Relaxed structures: Fm-3m Pt(111) on F-43m InP(111)B

9 cells of Pt(111) on 4 of InP(111)B, with [01-1] along [10-1]; the film is strained by −0.3% and −0.3% in the plane and +0.6% along its normal. The learned potential PET-MAD placed the film on the substrate, for up to three pairs of terminations. DFT then relaxed up to 6 Å on each side of the interface, with the rest of the substrate held and the rest of the film rigid, and the same atoms of each slab alone.

The strained slab of Fm-3m Pt(111) alone (54 Pt atoms), relaxed in r2SCAN+rVV10:
54
Lattice="8.3241 0 0 -4.162 7.2089 0 0 0 25.6" pbc="T T F"
Pt 2.652 0.076 7.124
Pt 5.427 0.076 7.124
Pt 8.202 0.076 7.124
Pt 1.265 2.479 7.124
Pt 4.04 2.479 7.124
Pt 6.815 2.479 7.124
Pt -0.122 4.881 7.124
Pt 2.652 4.882 7.124
Pt 5.427 4.881 7.124
Pt 1.186 0.92 9.423
Pt 3.961 0.92 9.423
Pt 6.736 0.92 9.423
Pt -0.201 3.323 9.423
Pt 2.574 3.323 9.423
Pt 5.348 3.323 9.423
Pt -1.589 5.726 9.423
Pt 1.186 5.726 9.423
Pt 3.961 5.726 9.423
Pt -0.27 1.759 11.675
Pt 2.505 1.759 11.675
Pt 5.279 1.759 11.675
Pt -1.657 4.162 11.675
Pt 1.117 4.162 11.675
Pt 3.892 4.162 11.675
Pt -3.045 6.565 11.675
Pt -0.27 6.565 11.675
Pt 2.505 6.565 11.675
Pt 2.42 0.206 13.93
Pt 5.194 0.206 13.93
Pt 7.969 0.206 13.93
Pt 1.032 2.609 13.93
Pt 3.807 2.609 13.93
Pt 6.582 2.609 13.93
Pt -0.355 5.011 13.93
Pt 2.419 5.011 13.93
Pt 5.194 5.011 13.93
Pt 1.032 1.007 16.191
Pt 3.807 1.007 16.191
Pt 6.582 1.007 16.191
Pt -0.355 3.41 16.191
Pt 2.42 3.41 16.191
Pt 5.195 3.41 16.191
Pt -1.742 5.813 16.191
Pt 1.033 5.813 16.191
Pt 3.807 5.813 16.191
Pt -0.358 1.811 18.491
Pt 2.417 1.811 18.491
Pt 5.191 1.811 18.491
Pt -1.745 4.214 18.491
Pt 1.029 4.214 18.491
Pt 3.804 4.214 18.491
Pt -3.133 6.617 18.491
Pt -0.358 6.617 18.491
Pt 2.417 6.617 18.491

The interface (28 In, 28 P and 54 Pt atoms), relaxed in r2SCAN+rVV10:
110
Lattice="8.3241 0 0 -4.162 7.2089 0 0 0 48" pbc="T T F"
In 4.173 2.575 6.647
In -2.222 5.916 6.646
In 2.248 5.921 6.646
P 0.015 0.289 6.763
P -1.818 3.456 6.762
P 1.844 3.461 6.759
P 0.013 7.205 6.831
In 2.071 3.595 9.348
In 0.009 0.018 9.351
In -2.058 3.595 9.351
In 0.01 7.208 9.441
P 2.083 1.206 10.239
P 6.259 1.204 10.239
P 0.007 4.796 10.239
P 4.169 4.805 10.22
In 2.081 1.202 12.779
In 6.243 1.202 12.779
In 0 4.806 12.779
In 4.162 4.806 12.779
P 0 2.403 13.629
P 4.162 2.403 13.629
P -2.081 6.007 13.629
P 2.081 6.007 13.629
In 0 2.403 16.177
In 4.162 2.403 16.177
In -2.081 6.007 16.177
In 2.081 6.007 16.177
P 0 0 17.027
P 4.162 0 17.027
P -2.081 3.604 17.027
P 2.081 3.604 17.027
In 0 0 19.576
In 4.162 0 19.576
In -2.081 3.604 19.576
In 2.081 3.604 19.576
P 2.081 1.202 20.425
P 6.243 1.202 20.425
P 0 4.806 20.425
P 4.162 4.806 20.425
In 2.081 1.202 22.974
In 6.243 1.202 22.974
In 0 4.806 22.974
In 4.162 4.806 22.974
P 4.191 2.391 23.75
P 2.079 6.057 23.795
P -0.068 2.389 23.918
P -2.064 5.995 23.94
P 2.087 3.48 25.873
In 4.468 1.769 26.266
In 2.232 6.102 26.358
In -1.885 5.878 26.593
In -0.093 2.365 26.678
P -3.971 7.134 27.456
In 2.782 3.508 28.136
P 5.854 3.511 28.121
P 0.305 6.464 28.189
Pt -0.961 2.535 29.507
Pt 0.3 0.122 29.72
Pt 3.09 0.187 29.821
Pt 5.887 0.185 29.817
Pt 4.549 2.575 29.915
Pt 0.365 4.907 29.878
Pt -2.434 4.986 29.934
Pt 1.639 2.462 30.157
Pt 3.124 5.044 30.153
Pt 7.3 0.984 32.109
Pt 4.526 0.976 32.215
Pt 5.928 3.355 32.235
Pt -1.026 5.77 32.231
Pt 1.751 0.895 32.263
Pt 3.135 3.344 32.314
Pt 0.312 3.396 32.256
Pt 1.718 5.809 32.299
Pt 4.544 5.781 32.289
Pt 0.341 1.764 34.501
Pt 3.125 1.762 34.543
Pt 5.907 1.766 34.503
Pt -1.045 4.173 34.536
Pt 1.73 4.175 34.539
Pt 4.514 4.168 34.549
Pt -2.427 6.577 34.547
Pt 0.337 6.582 34.531
Pt 3.124 6.596 34.516
Pt 0.3 0.193 36.788
Pt 3.075 0.193 36.788
Pt 5.849 0.193 36.788
Pt -1.087 2.596 36.788
Pt 1.687 2.596 36.788
Pt 4.462 2.596 36.788
Pt -2.475 4.999 36.788
Pt 0.3 4.999 36.788
Pt 3.075 4.999 36.788
Pt 1.688 0.994 39.049
Pt 4.462 0.994 39.049
Pt 7.237 0.994 39.049
Pt 0.3 3.397 39.049
Pt 3.075 3.397 39.049
Pt 5.85 3.397 39.049
Pt -1.087 5.8 39.049
Pt 1.688 5.8 39.049
Pt 4.462 5.8 39.049
Pt 0.297 1.798 41.349
Pt 3.072 1.798 41.349
Pt 5.847 1.798 41.349
Pt -1.09 4.201 41.349
Pt 1.685 4.201 41.349
Pt 4.459 4.201 41.349
Pt -2.478 6.604 41.349
Pt 0.297 6.604 41.349
Pt 3.072 6.604 41.349

The slab of F-43m InP(111)B alone (28 In and 28 P atoms), relaxed in r2SCAN+rVV10:
56
Lattice="8.3241 0 0 -4.162 7.2089 0 0 0 35.84" pbc="T T F"
In 4.173 2.575 6.995
In -2.222 5.916 6.994
In 2.248 5.921 6.993
P 0.015 0.289 7.111
P -1.818 3.456 7.11
P 1.844 3.461 7.107
P 0.013 7.205 7.178
In 0.009 0.018 9.698
In -2.058 3.595 9.698
In 2.071 3.595 9.696
In 0.01 7.208 9.788
P 2.083 1.206 10.586
P 6.259 1.204 10.587
P 0.007 4.796 10.587
P 4.169 4.805 10.567
In 2.081 1.202 13.127
In 6.243 1.202 13.127
In 0 4.806 13.127
In 4.162 4.806 13.127
P 0 2.403 13.976
P 4.162 2.403 13.976
P -2.081 6.007 13.976
P 2.081 6.007 13.976
In 0 2.403 16.525
In 4.162 2.403 16.525
In -2.081 6.007 16.525
In 2.081 6.007 16.525
P 0 0 17.375
P 4.162 0 17.375
P -2.081 3.604 17.375
P 2.081 3.604 17.375
In 0 0 19.923
In 4.162 0 19.923
In -2.081 3.604 19.923
In 2.081 3.604 19.923
P 2.081 1.202 20.773
P 6.243 1.202 20.773
P 0 4.806 20.773
P 4.162 4.806 20.773
In 2.081 1.202 23.322
In 6.243 1.202 23.322
In 0 4.806 23.322
In 4.162 4.806 23.322
P -0.002 2.404 24.103
P 4.164 2.403 24.107
P -2.081 6.005 24.108
P 2.079 6.008 24.349
In -0.163 2.492 26.626
In 4.316 2.494 26.63
In -2.088 5.822 26.63
In 2.068 6.01 27.042
P 0.111 0.063 27.546
P 2.078 3.469 27.544
P 4.03 0.072 27.554
P 6.241 3.602 27.815
In 2.064 1.207 28.834
